Relaxed point defects in CsRbSmYS4 (Pmma)

Each is one defect in a periodic cell, named by the atoms that it adds and removes. Nearby atoms may have rearranged, and its site needn't be the most stable one. Unless it was free, the lattice is the bulk crystal's, which may come from another functional.

One Rb vacancy (Cs16Rb15S64Sm16Y16, charge -1), relaxed in r2SCAN:
127
Lattice="0 8.2417 14.2677 0 8.2417 -14.2677 -15.787 8.2417 0" pbc="T T T"
Rb -3.949 10.302 -13.075
S -1.513 8.238 -11.886
S -6.406 12.353 -11.874
Y -0.02 6.189 -10.695
Y -7.898 10.302 -10.7
Y -0.017 10.302 -10.688
Cs -3.952 8.245 -9.518
S -9.377 12.37 -9.533
Cs -3.952 12.36 -9.518
S -14.387 16.469 -9.546
S -1.506 6.168 -8.337
S -6.416 10.302 -8.348
S -1.52 10.302 -8.343
S -6.386 14.41 -8.337
Rb -11.839 14.594 -8.332
Sm 0.001 4.127 -7.135
Sm -0.012 8.254 -7.139
Sm -7.893 12.369 -7.135
Sm -0.012 12.351 -7.139
Rb -3.946 6.181 -5.933
S -9.374 10.302 -5.92
Rb -3.954 10.302 -5.933
S -14.315 14.43 -5.92
S -9.364 14.43 -5.92
Rb -3.946 14.423 -5.933
S -14.393 18.544 -5.892
Cs -11.84 16.569 -4.871
Cs -11.839 12.378 -4.765
S -1.483 4.118 -4.727
S -6.409 8.245 -4.727
S -1.512 8.228 -4.72
S -6.409 12.36 -4.727
S -1.512 12.376 -4.72
S -6.381 16.469 -4.719
Y -15.781 10.302 -3.565
Y -7.898 10.302 -3.565
Y -0.022 10.302 -3.569
Y -15.785 14.43 -3.568
Y -7.894 14.43 -3.568
Y -15.785 22.658 -3.568
Cs -3.941 4.122 -2.358
S -9.38 8.242 -2.4
Cs -3.951 8.241 -2.358
S -14.299 12.363 -2.4
S -9.38 12.363 -2.4
Cs -3.951 12.364 -2.358
S -14.295 16.487 -2.407
S -9.384 16.487 -2.407
Cs -3.941 16.483 -2.358
S -14.295 20.602 -2.407
S -1.473 2.061 -1.212
S -6.42 6.177 -1.207
S -1.472 6.186 -1.207
Rb -11.839 10.302 -1.172
S -6.419 10.302 -1.213
S -1.482 10.302 -1.194
Rb -11.84 14.423 -1.194
S -6.42 14.428 -1.207
S -1.472 14.418 -1.207
Rb -11.84 18.544 -1.215
S -6.41 18.544 -1.194
Sm -15.78 8.241 0.008
Sm -7.899 8.241 0.008
Sm -15.78 12.363 0.008
Sm -7.899 12.363 0.008
Sm -15.774 16.484 0.002
Sm -7.905 16.484 0.003
Sm -15.774 20.604 0.003
Sm -7.905 20.604 0.003
S -9.38 6.187 1.223
Rb -3.946 6.181 1.191
S -14.311 10.302 1.221
S -9.368 10.302 1.221
Rb -3.943 10.302 1.193
S -14.3 14.418 1.223
S -9.38 14.418 1.223
Rb -3.946 14.423 1.191
S -14.289 18.544 1.216
S -9.389 18.544 1.216
S -14.3 22.67 1.223
S -1.513 4.125 2.382
S -6.379 8.238 2.382
S -1.486 8.251 2.394
S -6.379 12.366 2.382
S -1.486 12.353 2.394
Cs -11.839 16.468 2.389
S -6.406 16.493 2.394
Cs -11.839 20.619 2.389
Cs -11.839 8.301 2.514
Cs -11.84 12.303 2.514
Y -7.872 6.189 3.573
Y -0.02 6.174 3.573
Y -7.876 10.302 3.579
Y -7.872 14.416 3.573
Y -15.781 18.544 3.568
S -9.292 8.228 4.722
Cs -3.94 8.245 4.75
S -14.387 12.377 4.722
S -9.291 12.377 4.721
Cs -3.94 12.36 4.75
S -14.302 16.476 4.734
S -9.377 16.476 4.735
S -14.302 20.611 4.734
S -1.506 6.195 5.931
S -6.372 10.302 5.924
S -1.476 10.302 5.92
Rb -11.84 14.252 5.936
S -6.386 14.436 5.931
Rb -11.839 18.544 5.939
Sm 0.001 8.236 7.133
Sm -7.88 8.254 7.129
Sm -7.88 12.351 7.129
Sm -7.893 16.478 7.133
Rb -3.938 10.302 8.335
S -14.315 14.416 8.347
S -9.364 14.416 8.347
S -14.306 18.544 8.348
S -9.287 10.302 8.375
Cs -11.84 12.278 9.397
S -1.483 8.245 9.541
S -6.381 12.377 9.548
Cs -11.839 16.468 9.503
Y -7.87 10.302 10.698
Y -7.894 14.416 10.7
S -9.384 12.36 11.861
S -14.299 16.483 11.868
Rb -11.84 14.423 13.073
